Relaxed surfaces of Rb2Pd3Se4 (Fmmm)

Miller indices refer to the conventional cell with roughly a = 6.4 Å, b = 11.1 Å, c = 13.7 Å. A slab's termination, or an adsorbate's site, needn't be the most stable one. Unless it was free, the lattice is the bulk crystal's, which may come from another functional.

A (001) slab (6 Pd, 4 Rb and 8 Se atoms), relaxed in r2SCAN:
18
Lattice="6.3945 0 0 -3.123 5.58 0 0 0 27.0058" pbc="T T F"
Rb 0 0 8.007
Se 3.244 1.847 8.406
Se 0.027 3.733 8.406
Pd 3.197 0 10.05
Pd -1.561 2.79 10.05
Pd 1.636 2.79 10.034
Se 3.218 1.862 11.683
Se 0.054 3.718 11.683
Rb 0 0 12.141
Rb 1.636 2.79 14.865
Se 4.813 0.928 15.322
Se -1.541 4.653 15.322
Pd 0 0 16.972
Pd 3.197 0 16.956
Pd -1.561 2.79 16.956
Se 4.786 0.943 18.6
Se -1.514 4.637 18.6
Rb 1.636 2.79 18.998
